Relaxed surfaces of ScRh2Zr2 (I4/mmm)

Miller indices refer to the conventional cell with roughly a = 3.2 Å, c = 17.2 Å. A slab's termination, or an adsorbate's site, needn't be the most stable one. Unless it was free, the lattice is the bulk crystal's, which may come from another functional.

A (105) slab (12 Rh, 6 Sc and 12 Zr atoms), relaxed in r2SCAN:
30
Lattice="3.2729 0 0 -1.6365 11.7985 0 0 0 27.0408" pbc="T T F"
Zr 0 2.249 7.448
Sc 1.636 9.492 7.591
Zr 1.636 5.111 7.683
Rh 1.636 0.091 7.811
Rh 0 7.266 7.941
Zr 0 0.083 9.874
Rh 0 9.58 9.924
Zr 1.636 2.731 10.017
Rh 0 4.965 9.963
Sc 1.636 7.279 10.022
Zr 1.636 9.603 12.22
Sc 1.636 4.964 12.33
Rh 0 7.265 12.291
Rh 0 2.715 12.399
Zr 1.636 0.433 12.484
Rh 0 4.993 14.642
Zr 1.636 7.276 14.557
Rh 0 0.443 14.75
Sc 1.636 2.744 14.711
Zr 0 9.904 14.821
Sc 1.636 0.43 17.018
Zr 1.636 4.977 17.024
Rh 0 2.743 17.078
Rh 1.636 9.928 17.117
Zr 0 7.626 17.167
Rh 0 0.443 19.099
Rh 1.636 7.617 19.23
Zr 1.636 2.598 19.357
Sc 0 10.016 19.45
Zr 0 5.46 19.593

A (110) slab (12 Rh, 6 Sc and 12 Zr atoms), relaxed in r2SCAN:
30
Lattice="4.6286 0 0 -2.3143 8.5003 0 0 0 26.5715" pbc="T T F"
Sc 0 0 7.417
Zr 0 3.094 7.542
Zr 2.314 5.406 7.542
Rh 2.314 1.645 7.689
Rh 0 6.856 7.689
Sc 2.314 0 9.808
Rh 0 1.611 9.78
Zr 2.314 3.242 9.799
Zr 0 5.258 9.799
Rh 2.314 6.889 9.78
Sc 0 0 12.129
Rh 2.314 1.593 12.144
Zr 0 3.219 12.134
Zr 2.314 5.282 12.134
Rh 0 6.907 12.144
Sc 2.314 0 14.443
Rh 0 1.593 14.428
Zr 2.314 3.219 14.437
Zr 0 5.282 14.437
Rh 2.314 6.907 14.428
Sc 0 0 16.764
Rh 2.314 1.611 16.791
Zr 0 3.242 16.773
Zr 2.314 5.258 16.773
Rh 0 6.889 16.791
Rh 0 1.645 18.883
Rh 2.314 6.856 18.883
Zr 2.314 3.094 19.029
Zr 0 5.406 19.029
Sc 2.314 0 19.154

A (215) slab (16 Rh, 8 Sc and 16 Zr atoms), relaxed in r2SCAN:
40
Lattice="7.3184 0 0 -3.6592 9.2545 0 0 0 24.5539" pbc="T T F"
Zr 3.649 6.774 7.51
Sc 4.439 0.651 7.667
Zr 1.564 3.893 7.723
Rh -1.28 7.983 7.822
Rh -0.657 2.37 7.959
Zr 0.761 6.793 8.808
Sc 1.405 0.999 8.85
Zr -1.496 4.649 8.908
Rh 3.62 2.858 8.999
Rh 2.807 8.609 9.002
Rh 0.78 3.58 10.229
Zr 2.962 5.304 10.225
Zr -2.148 7.429 10.199
Rh 3.694 0.032 10.252
Sc 5.884 1.782 10.333
Rh 0.742 0.564 11.602
Sc 2.895 2.324 11.551
Rh 5.132 4.104 11.591
Zr 2.185 8.031 11.557
Zr 0.007 5.825 11.654
Zr -0.739 8.638 12.9
Rh 5.114 1.105 12.963
Sc 0.032 2.885 13.003
Rh 2.186 4.645 12.952
Zr 4.402 6.432 12.997
Sc 4.362 3.427 14.221
Rh 2.147 1.629 14.325
Rh -0.766 5.177 14.301
Zr 3.625 9.159 14.329
Zr 1.417 7.034 14.355
Zr 4.423 0.56 15.646
Rh -0.692 2.351 15.555
Rh 3.779 5.854 15.552
Sc 1.522 4.209 15.704
Zr -1.493 7.67 15.746
Rh 3.585 2.838 16.595
Rh 0.548 6.48 16.732
Zr 1.363 1.316 16.831
Sc -1.512 4.557 16.887
Zr 2.938 7.69 17.044

A (2 1 13) slab (44 Rh, 22 Sc and 44 Zr atoms), relaxed in r2SCAN:
110
Lattice="12.7791 0 0 0.8382 14.6129 0 0 0 25.802" pbc="T T F"
Zr 10.635 0.18 7.529
Zr 8.262 14.102 7.782
Rh 0.362 0.805 8.036
Sc 3.417 1.214 8.14
Rh 11.271 7.623 8.213
Sc 3.847 8.61 8.213
Zr 11.866 3.035 8.425
Zr 12.463 10.135 8.436
Zr 8.706 2.46 8.493
Rh 6.095 1.701 8.552
Rh 6.36 9.32 8.648
Zr 9.195 9.587 8.644
Rh 1.849 3.484 8.931
Sc 4.688 4.124 8.925
Rh 2.295 10.75 8.949
Sc 5.076 11.548 8.909
Zr 0.596 5.894 9.213
Zr 0.885 13.097 9.273
Zr 9.977 5.439 9.443
Rh 7.822 12.019 9.354
Zr 10.515 12.508 9.403
Rh 7.375 4.608 9.518
Rh 3.225 6.473 9.822
Rh 3.57 13.803 9.825
Sc 6.015 6.97 9.872
Rh 8.248 0.225 10.128
Sc 6.258 14.276 10.086
Zr 10.929 0.841 10.406
Zr 1.166 1.419 10.431
Rh 8.596 7.617 10.394
Zr 1.639 8.679 10.444
Zr 11.353 8.125 10.615
Rh 3.957 1.987 10.703
Rh 4.39 9.28 10.774
Sc 6.715 2.534 10.994
Sc 7.079 9.877 11.015
Rh 9.505 3.144 11.093
Rh 9.847 10.384 11.142
Zr 12.169 3.813 11.347
Zr 2.491 4.276 11.357
Zr 12.598 11.004 11.409
Zr 2.906 11.557 11.38
Rh 5.213 4.794 11.685
Rh 5.623 12.124 11.715
Sc 8.403 12.698 11.925
Sc 7.931 5.396 11.977
Rh 11.091 13.259 12.125
Rh 10.62 5.98 12.173
Zr 0.688 6.542 12.407
Zr 3.788 7.097 12.374
Zr 1.074 13.839 12.371
Zr 4.114 14.441 12.416
Rh 6.07 0.357 12.622
Rh 6.455 7.671 12.723
Sc 8.859 0.956 12.837
Sc 9.163 8.273 12.964
Rh 11.567 1.557 13.079
Rh 11.952 8.872 13.18
Zr 1.455 2.132 13.428
Zr 4.555 2.687 13.395
Zr 1.967 9.401 13.386
Zr 5.007 10.002 13.431
Rh 7.402 3.249 13.629
Rh 7.77 10.582 13.677
Sc 10.092 3.833 13.825
Sc 10.457 11.144 13.877
Rh 12.809 4.435 14.117
Rh 13.238 11.718 14.087
Zr 2.752 4.953 14.445
Zr 3.175 12.284 14.422
Zr 6.263 12.838 14.393
Zr 5.853 5.416 14.455
Rh 8.517 6.085 14.709
Rh 9.014 13.458 14.66
Sc 11.307 6.695 14.808
Sc 11.781 13.964 14.787
Rh 1.691 14.562 15.028
Rh 1.286 7.242 15.099
Zr 6.669 1.104 15.187
Zr 3.604 0.55 15.358
Rh 9.426 1.612 15.408
Zr 4.077 7.81 15.371
Zr 7.093 8.388 15.396
Rh 9.774 9.004 15.674
Sc 12.603 9.566 15.716
Sc 12.007 2.258 15.93
Rh 2.018 2.756 15.98
Rh 2.511 10.039 15.977
Rh 10.647 4.62 16.284
Zr 8.045 3.79 16.359
Zr 8.345 11.334 16.399
Rh 11.038 11.822 16.448
Zr 5.197 10.744 16.529
Zr 4.647 3.335 16.589
Sc 0.555 5.105 16.877
Rh 3.394 5.745 16.871
Sc 1.005 12.293 16.893
Rh 3.786 13.092 16.853
Rh 11.927 7.527 17.25
Zr 9.666 14.254 17.158
Rh 12.5 14.522 17.154
Zr 9.316 6.769 17.309
Zr 6.156 6.193 17.377
Zr 6.397 13.706 17.366
Sc 1.396 0.618 17.589
Rh 6.751 1.606 17.589
Sc 1.826 8.014 17.662
Rh 4.881 8.424 17.766
Zr 10.598 9.739 18.02
Zr 7.387 9.049 18.273

A (325) slab (24 Rh, 12 Sc and 24 Zr atoms), relaxed in r2SCAN:
60
Lattice="8.8097 0 0 0.608 11.785 0 0 0 24.7406" pbc="T T F"
Sc 8.657 4.649 7.636
Zr 3.324 11.649 7.621
Zr 5.89 9.327 7.679
Rh 1.726 2.463 7.751
Rh 7.333 7.114 7.936
Zr 3.029 4.497 8.329
Sc 8.946 9.138 8.416
Zr 5.187 1.955 8.467
Rh 1.501 6.675 8.605
Rh 7.229 11.391 8.649
Sc 8.288 1.739 9.132
Zr 3.187 8.858 9.188
Rh 6.682 4.127 9.322
Zr 5.227 6.548 9.364
Rh 1.625 11.2 9.425
Zr 2.53 1.742 10.112
Rh 0.914 4.054 10.116
Rh 6.61 8.789 10.215
Zr 5.037 11.105 10.177
Sc 8.231 6.451 10.272
Rh 6.011 1.537 10.977
Zr 4.487 3.883 11.029
Zr 2.528 6.245 10.991
Rh 0.912 8.631 11.098
Sc 8.162 10.939 11.086
Sc 7.602 3.658 11.845
Rh 0.324 1.352 11.89
Rh 6.024 6.063 11.94
Zr 2.492 10.758 11.921
Zr 4.485 8.393 11.983
Zr 3.886 1.184 12.819
Zr 1.893 3.549 12.758
Rh 0.354 5.879 12.8
Sc 7.586 8.284 12.896
Rh 6.054 10.59 12.85
Rh 5.466 3.311 13.642
Sc 7.026 1.002 13.655
Zr 3.85 5.697 13.75
Zr 1.891 8.059 13.712
Rh 9.177 10.405 13.763
Rh 8.578 3.153 14.526
Sc 6.956 5.491 14.469
Zr 1.34 0.836 14.564
Rh 5.464 7.888 14.625
Zr 3.848 10.199 14.629
Rh 4.753 0.742 15.315
Zr 1.151 5.394 15.376
Rh 8.505 7.815 15.419
Zr 3.191 3.084 15.553
Sc 6.899 10.203 15.609
Rh 7.959 0.551 16.092
Rh 4.877 5.267 16.135
Sc 6.242 2.804 16.325
Zr 1.191 9.987 16.273
Zr 3.349 7.445 16.411
Rh 7.855 4.828 16.804
Rh 4.652 9.479 16.989
Zr 3.054 0.293 17.119
Zr 0.488 2.615 17.061
Sc 6.53 7.293 17.105

A (111) slab (36 Rh, 18 Sc and 36 Zr atoms), relaxed in r2SCAN:
90
Lattice="9.2572 0 0 -2.3143 17.1574 0 0 0 25.3192" pbc="T T F"
Sc 6.938 17.111 7.699
Rh 2.024 1.733 7.931
Rh 7.224 1.713 7.935
Zr -0.008 3.234 7.899
Zr 4.625 2.744 8.045
Zr 2.396 5.331 8.238
Zr 6.856 5.337 8.265
Rh 0.01 6.717 8.564
Rh 4.618 6.829 8.63
Sc 2.29 8.427 8.552
Sc 6.97 8.424 8.556
Rh 0 10.038 9.041
Rh 4.629 10.034 9.045
Zr 2.32 11.5 9.094
Zr 6.937 11.491 9.085
Zr -0.026 13.803 9.388
Zr 4.655 13.805 9.388
Rh 6.943 15.301 9.656
Sc 0.138 16.901 9.728
Sc 4.496 16.901 9.745
Rh 2.315 15.167 9.779
Rh 0.002 1.229 10.06
Rh 4.628 1.334 10.167
Zr 2.273 2.917 10.22
Zr 6.982 2.916 10.218
Zr 4.62 4.871 10.47
Zr 0.004 4.951 10.488
Rh 2.321 6.517 10.681
Rh 6.933 6.52 10.667
Sc 0.014 8.118 10.909
Sc 4.614 8.113 10.929
Rh 2.311 9.733 11.118
Rh 6.946 9.718 11.105
Zr -0.002 11.33 11.343
Zr 4.63 11.331 11.343
Zr 2.314 13.312 11.621
Zr 6.944 13.319 11.61
Rh -0.024 14.894 11.824
Rh 4.654 14.896 11.827
Sc 2.312 16.488 12.142
Sc 6.946 16.519 12.077
Rh 2.305 0.916 12.294
Rh 6.952 0.943 12.312
Zr 0.003 2.556 12.521
Zr 4.626 2.567 12.552
Zr 2.311 4.618 12.799
Zr 6.945 4.607 12.768
Rh 4.619 6.231 13.007
Rh 0.009 6.258 13.025
Sc 2.311 7.813 13.242
Sc 6.946 7.843 13.177
Rh 0.024 9.437 13.495
Rh 4.604 9.435 13.493
Zr 2.313 11.012 13.709
Zr 6.944 11.02 13.698
Zr 0.002 13.001 13.976
Zr 4.627 13.001 13.977
Rh 2.311 14.614 14.215
Rh 6.946 14.598 14.201
Sc -0.014 16.213 14.41
Sc 4.643 16.218 14.391
Rh -0.006 0.657 14.638
Rh 4.638 0.654 14.652
Zr 2.311 2.223 14.832
Zr 6.951 2.303 14.849
Zr 0.041 4.257 15.099
Zr 4.59 4.258 15.101
Rh 6.944 5.84 15.152
Rh 2.313 5.945 15.26
Rh 6.942 9.165 15.54
Sc -0.138 7.43 15.591
Sc 4.761 7.43 15.574
Rh 2.314 9.03 15.663
Zr 0.026 10.528 15.931
Zr 4.602 10.526 15.931
Zr 2.32 12.84 16.234
Zr 6.937 12.831 16.225
Rh 0 14.293 16.279
Rh 4.629 14.297 16.274
Rh 6.954 0.345 16.689
Rh 2.304 0.457 16.755
Sc 2.287 15.907 16.763
Sc 6.968 15.905 16.767
Zr -0.082 1.843 17.081
Zr 4.716 1.837 17.054
Zr 6.946 4.43 17.274
Zr 2.323 3.94 17.421
Rh 0.29 5.441 17.389
Rh 4.348 5.46 17.385
Sc 2.32 7.221 17.62

A (3 1 10) slab (24 Rh, 12 Sc and 24 Zr atoms), relaxed in r2SCAN:
60
Lattice="9.9516 0 0 0 10.3498 0 0 0 24.9126" pbc="T T F"
Zr 2.435 10.338 7.494
Sc 8.749 4.156 7.713
Zr 5.172 8.343 7.796
Rh 0.652 2.131 7.897
Rh 6.888 6.297 8.008
Zr 2.146 7.264 8.333
Sc 8.231 1.01 8.417
Zr 4.658 5.146 8.447
Rh 0.442 9.373 8.643
Rh 6.496 3.138 8.766
Zr 1.679 4.144 9.215
Sc 7.918 8.263 9.345
Zr 4.087 2.027 9.408
Rh 9.768 6.126 9.388
Rh 5.917 10.287 9.468
Zr 1.133 1.08 10.184
Rh 9.144 3.117 10.247
Rh 5.291 7.284 10.232
Sc 7.248 5.205 10.338
Zr 3.42 9.328 10.26
Rh 8.608 0.006 11.105
Rh 4.782 4.149 11.101
Zr 2.927 6.191 11.131
Zr 0.626 8.255 11.058
Sc 6.744 2.068 11.156
Zr 0.076 5.161 11.907
Rh 4.266 1.047 11.999
Rh 8.096 7.28 12.026
Sc 6.204 9.303 11.986
Zr 2.379 3.105 12.063
Zr 9.452 2.07 12.849
Rh 7.564 4.128 12.914
Sc 5.626 6.222 12.927
Rh 3.734 8.245 12.886
Zr 1.802 0.014 13.006
Rh 7.049 1.026 13.811
Sc 5.086 3.107 13.757
Rh 3.222 5.169 13.808
Zr 8.903 9.334 13.781
Zr 1.253 7.27 13.855
Sc 4.583 10.32 14.575
Rh 2.687 2.058 14.665
Zr 0.746 4.095 14.729
Zr 8.41 6.197 14.653
Rh 6.539 8.24 14.68
Rh 5.913 5.238 15.445
Zr 7.743 3.148 15.505
Rh 2.062 9.399 15.525
Sc 3.912 7.262 15.568
Zr 0.2 1.031 15.698
Rh 5.334 2.037 16.147
Rh 1.437 6.152 16.27
Zr 7.172 0.029 16.466
Sc 3.6 4.165 16.495
Zr 9.684 8.261 16.579
Rh 4.942 9.228 16.905
Rh 1.226 3.044 17.016
Zr 6.658 7.182 17.117
Sc 3.081 1.019 17.2
Zr 9.395 5.187 17.418

A (323) slab (24 Rh, 12 Sc and 24 Zr atoms), relaxed in r2SCAN:
60
Lattice="9.9516 0 0 -4.0314 10.2082 0 0 0 25.6337" pbc="T T F"
Zr -1.61 9 7.645
Rh 2.841 1.381 7.91
Sc 2.085 4.183 7.992
Zr 1.579 9.574 8.308
Zr 4.956 2.595 8.421
Rh 1.941 6.94 8.365
Sc 4.308 8.023 8.713
Rh 4.519 5.214 8.809
Rh 7.957 0.548 9.151
Zr 7.949 3.282 9.252
Zr 6.944 6.386 9.264
Sc 0.615 1.601 9.478
Rh -3.201 9.057 9.583
Rh 0.287 4.498 9.911
Zr -0.121 7.354 9.934
Zr 3.359 0.212 10.209
Rh 2.995 3.028 10.366
Sc 2.669 5.85 10.654
Rh 2.332 8.621 10.764
Zr 6.135 1.2 10.963
Zr 5.475 4.206 11.081
Rh 5.13 7.014 11.299
Sc 4.814 9.788 11.479
Rh 8.6 2.4 11.631
Zr -1.676 5.178 11.812
Zr -2.356 8.166 11.987
Rh 1.354 0.78 12.145
Sc 1.069 3.54 12.302
Rh 0.755 6.394 12.553
Zr 0.487 9.148 12.743
Zr 3.819 1.996 12.891
Rh 3.551 4.751 13.081
Sc 3.237 7.605 13.332
Rh 6.983 0.156 13.489
Zr 6.661 2.978 13.647
Zr 5.981 5.966 13.822
Rh 5.658 8.744 14.003
Sc -0.509 1.357 14.155
Rh -0.824 4.131 14.334
Zr -1.169 6.939 14.552
Zr -1.829 9.944 14.67
Rh 1.973 2.523 14.87
Sc 1.637 5.294 14.979
Rh 1.311 8.116 15.267
Zr 4.978 0.724 15.425
Zr 4.426 3.79 15.7
Rh 4.019 6.647 15.723
Rh 7.507 2.088 16.051
Sc 3.69 9.543 16.156
Zr 7.313 4.759 16.37
Zr 6.308 7.863 16.382
Rh 0.38 0.389 16.483
Rh -0.214 5.93 16.825
Sc -0.002 3.122 16.921
Zr -0.65 8.549 17.213
Zr 2.727 1.57 17.326
Rh 2.365 4.205 17.269
Sc 2.221 6.961 17.641
Rh 1.464 9.763 17.724
Zr 5.915 2.145 17.989

A (111) slab (18 Rh, 9 Sc and 18 Zr atoms), relaxed in r2SCAN with the first 17 atoms held:
45
Lattice="4.6286 0 0 -2.3143 17.1574 0 0 0 25.1051" pbc="T T F"
Rh 2.314 6.538 10.726
Sc 0 8.11 10.94
Rh 2.314 9.683 11.154
Zr 0 11.3 11.374
Zr 2.314 13.343 11.652
Rh 0 14.961 11.872
Sc 2.314 16.533 12.086
Rh 2.314 0.948 12.3
Zr 0 2.565 12.521
Zr 2.314 4.608 12.799
Rh 0 6.226 13.019
Sc 2.314 7.798 13.233
Rh 0 9.371 13.447
Zr 2.314 10.988 13.667
Zr 0 13.031 13.945
Rh 2.314 14.648 14.165
Sc 0 16.221 14.379
Sc 2.314 17.042 7.664
Rh 2.314 1.548 7.943
Zr 0 3.019 7.925
Zr 2.314 5.38 8.274
Rh 0 6.79 8.614
Sc 2.314 8.453 8.587
Rh 0 10.042 9.07
Zr 2.314 11.516 9.136
Zr 0 13.804 9.419
Rh 2.314 15.29 9.676
Sc 0 16.886 9.846
Rh 0 1.296 9.988
Zr 2.314 2.924 10.2
Zr 0 4.91 10.474
Rh 0 0.646 14.579
Zr 2.314 2.225 14.857
Rh 2.314 5.909 15.13
Zr 0 4.271 15.151
Rh 2.314 9.101 15.549
Sc 0 7.363 15.678
Zr 0 10.509 15.858
Zr 2.314 12.836 16.19
Rh 0 14.282 16.253
Rh 2.314 0.329 16.679
Sc 2.314 15.935 16.72
Zr 0 1.924 17.149
Zr 2.314 4.322 17.199
Rh 0 4.162 18.336

A (001) slab (4 Rh, 2 Sc and 4 Zr atoms), relaxed in r2SCAN:
10
Lattice="3.2729 0 0 0 3.2729 0 0 0 29.9387" pbc="T T F"
Zr 0 0 7.59
Rh 1.636 1.636 9.031
Sc 0 0 10.723
Rh 1.636 1.636 12.294
Zr 0 0 13.941
Zr 1.636 1.636 15.998
Rh 0 0 17.644
Sc 1.636 1.636 19.216
Rh 0 0 20.907
Zr 1.636 1.636 22.348

A (318) slab (24 Rh, 12 Sc and 24 Zr atoms), relaxed in r2SCAN:
60
Lattice="9.9516 0 0 -3.2292 9.8332 0 0 0 26.1383" pbc="T T F"
Zr 2.344 0.947 7.493
Rh 0.142 2.326 8.113
Sc 7.666 3.636 8.077
Zr -0.422 7.499 8.379
Zr 3.066 6.561 8.498
Rh 5.275 5.079 8.566
Sc 8.22 0.517 8.809
Rh -2.303 9.221 8.808
Rh 5.951 1.991 9.255
Zr 3.514 3.306 9.333
Zr 0.639 4.575 9.334
Rh -1.782 5.796 9.721
Sc 5.808 7.321 9.741
Zr 3.997 0.181 10.026
Rh 3.272 8.625 10.086
Zr 1.135 1.525 10.351
Rh 8.566 2.819 10.579
Sc 6.143 4.203 10.854
Rh 3.66 5.62 10.935
Zr 1.25 6.983 11.075
Zr -1.525 8.221 11.235
Rh 5.911 9.59 11.436
Sc 6.68 1.105 11.653
Rh 4.229 2.472 11.882
Zr 1.837 3.885 12.135
Zr -1.008 5.094 12.181
Rh 6.473 6.487 12.418
Sc 4.039 7.843 12.541
Rh 1.548 9.242 12.755
Zr 2.398 0.787 13.028
Zr -0.519 2.009 13.11
Rh 7.053 3.387 13.383
Sc 4.562 4.786 13.597
Rh 2.128 6.142 13.721
Zr -0.343 7.535 13.957
Zr 6.764 8.744 14.003
Rh 7.601 0.324 14.256
Sc 5.15 1.691 14.485
Rh 2.69 3.038 14.703
Zr 0.174 4.407 14.904
Zr 7.351 5.646 15.063
Rh 4.941 7.009 15.203
Sc 2.458 8.426 15.284
Rh 0.035 9.809 15.559
Zr 0.743 1.27 15.787
Zr 7.833 2.615 16.112
Rh 5.329 4.003 16.052
Sc 2.793 5.308 16.398
Rh 0.431 6.832 16.417
Zr -1.989 8.054 16.804
Zr 5.087 9.323 16.805
Rh 5.88 0.804 16.883
Sc 3.61 2.279 17.329
Rh 0.952 3.408 17.331
Zr 5.535 6.067 17.64
Rh 3.326 7.55 17.572
Zr -0.928 5.13 17.759
Rh 1.736 0.47 18.025
Sc 0.935 8.992 18.061
Zr -0.465 1.849 18.645

A (213) slab (16 Rh, 8 Sc and 16 Zr atoms), relaxed in r2SCAN:
40
Lattice="7.3184 0 0 -0.7318 8.7793 0 0 0 26.1445" pbc="T T F"
Zr 6.698 6.106 7.609
Rh 1.685 7.299 8.09
Sc 4.429 0.514 8.192
Rh 6.624 2.078 8.707
Zr 1.429 3.721 8.762
Zr 3.707 6.045 8.911
Rh 5.753 7.723 9.298
Sc 1.393 0.621 9.425
Rh 3.578 2.434 9.86
Zr 5.842 4.225 10.03
Zr 0.774 6.34 10.352
Rh 2.947 8.179 10.648
Sc 5.864 1.155 10.997
Rh 0.752 2.901 11.221
Zr 2.944 4.579 11.532
Zr 5.119 6.758 11.759
Rh -0.001 8.533 12.067
Sc 2.901 1.464 12.312
Rh 5.139 3.22 12.67
Zr -0.003 4.929 12.962
Zr 2.199 7.145 13.183
Rh 5.107 0.074 13.474
Sc 0.026 1.83 13.832
Rh 2.197 3.54 14.077
Zr 4.395 5.316 14.385
Zr 6.57 7.495 14.613
Rh 2.175 0.394 14.924
Sc 4.382 2.14 15.147
Rh 6.567 3.895 15.497
Zr 1.421 5.734 15.793
Zr 3.672 7.849 16.114
Rh 6.668 0.861 16.285
Sc 1.534 2.673 16.719
Rh 3.761 4.351 16.846
Zr 5.807 6.029 17.234
Rh 3.622 1.216 17.438
Zr 0.767 8.352 17.382
Sc 5.817 2.781 17.952
Rh 0.511 4.774 18.055
Zr 2.816 5.968 18.535
